Relaxed structures: Mg2Al3GaTe8

In Mg2Al3GaTe8, every Mg atom was replaced by Ca, Zn, Cd or Hg. Each began in the structure of Mg2Al3GaTe8, and the atoms and the lattice relaxed within its symmetry.

Mg2Al3GaTe8 (C2), relaxed in r2SCAN (VASP):
{"group": "C2", "cell": {"a": 8.816, "b": 11.83, "c": 8.82, "beta": 90.0}, "sites": [["Al", "2a", 0, 0, 0], ["Al", "4c", 0.25, 0.25, 0.7497], ["Ga", "2b", 0, 0.5001, 0.5], ["Mg", "4c", 0.2497, 0.25, 0.2504], ["Te", "4c", 0.0119, 0.6156, 0.2439], ["Te", "4c", 0.0121, 0.1153, 0.7445], ["Te", "4c", 0.2436, 0.8846, 0.4879], ["Te", "4c", 0.2447, 0.3844, 0.988]]}

Ca2Al3GaTe8 (C2), relaxed in PBEsol (GPAW) (doubtful: it relaxed to a cell whose proportions differ from the given one's by over 8%):
{"group": "C2", "cell": {"a": 10.073, "b": 8.815, "c": 10.078, "beta": 90.01}, "sites": [["Al", "2b", 0, 0.5005, 0.5], ["Al", "4c", 0.2492, 0.2499, 0.7489], ["Ca", "4c", 0.2496, 0.75, 0.7517], ["Ga", "2a", 0, 0.9995, 0], ["Te", "4c", 0.0317, 0.4108, 0.7468], ["Te", "4c", 0.0332, 0.9103, 0.2473], ["Te", "4c", 0.247, 0.59, 0.469], ["Te", "4c", 0.2472, 0.0889, 0.966]]}

Zn2Al3GaTe8 (C2), relaxed in PBEsol (GPAW):
{"group": "C2", "cell": {"a": 8.412, "b": 11.783, "c": 8.423, "beta": 90.0}, "sites": [["Al", "2b", 0, 0.4997, 0.5], ["Al", "4c", 0.2497, 0.7499, 0.2499], ["Ga", "2a", 0, 0.0003, 0], ["Te", "4c", 0.0003, 0.8844, 0.2684], ["Te", "4c", 0.0005, 0.3841, 0.7679], ["Te", "4c", 0.2309, 0.6157, 0.0005], ["Te", "4c", 0.2322, 0.1159, 0.5003], ["Zn", "4c", 0.2496, 0.75, 0.7507]]}

Cd2Al3GaTe8 (C2), relaxed in PBEsol (GPAW):
{"group": "C2", "cell": {"a": 8.648, "b": 11.8, "c": 8.656, "beta": 90.01}, "sites": [["Al", "2b", 0, 0.4998, 0.5], ["Al", "4c", 0.2498, 0.7499, 0.2498], ["Cd", "4c", 0.2497, 0.75, 0.7503], ["Ga", "2a", 0, 0.0002, 0], ["Te", "4c", 0.0125, 0.8891, 0.2649], ["Te", "4c", 0.0126, 0.3889, 0.7645], ["Te", "4c", 0.2346, 0.6111, 0.0123], ["Te", "4c", 0.2355, 0.111, 0.5126]]}

Hg2Al3GaTe8 (C2), relaxed in PBEsol (GPAW):
{"group": "C2", "cell": {"a": 8.647, "b": 11.812, "c": 8.657, "beta": 90.02}, "sites": [["Al", "2b", 0, 0.4998, 0.5], ["Al", "4c", 0.2499, 0.7498, 0.2499], ["Ga", "2a", 0, 0.0002, 0], ["Hg", "4c", 0.2492, 0.7501, 0.7506], ["Te", "4c", 0.0135, 0.3897, 0.7653], ["Te", "4c", 0.0137, 0.89, 0.2658], ["Te", "4c", 0.2338, 0.6102, 0.0134], ["Te", "4c", 0.2346, 0.1102, 0.5134]]}

Cd2Al3GaTe8 (C2), held on the lattice of Mg2Al3GaTe8, relaxed in r2SCAN (VASP):
{"group": "C2", "cell": {"a": 8.816, "b": 11.83, "c": 8.82, "beta": 90.0}, "sites": [["Al", "2a", 0, 0.0001, 0], ["Al", "4c", 0.25, 0.7501, 0.2503], ["Cd", "4c", 0.2499, 0.7499, 0.7495], ["Ga", "2b", 0, 0.5, 0.5], ["Te", "4c", 0.0147, 0.6132, 0.2421], ["Te", "4c", 0.0148, 0.1131, 0.7428], ["Te", "4c", 0.2419, 0.8869, 0.4854], ["Te", "4c", 0.243, 0.3867, 0.9853]]}

Cd2Al3GaTe8 (C2), held on the lattice of Mg2Al3GaTe8, relaxed in PBEsol (GPAW):
{"group": "C2", "cell": {"a": 8.689, "b": 11.743, "c": 8.697, "beta": 90.01}, "sites": [["Al", "2b", 0, 0.4998, 0.5], ["Al", "4c", 0.2498, 0.7499, 0.2498], ["Cd", "4c", 0.2497, 0.75, 0.7503], ["Ga", "2a", 0, 0.0002, 0], ["Te", "4c", 0.0125, 0.889, 0.264], ["Te", "4c", 0.0126, 0.3889, 0.7637], ["Te", "4c", 0.2355, 0.6111, 0.0124], ["Te", "4c", 0.2363, 0.1111, 0.5126]]}
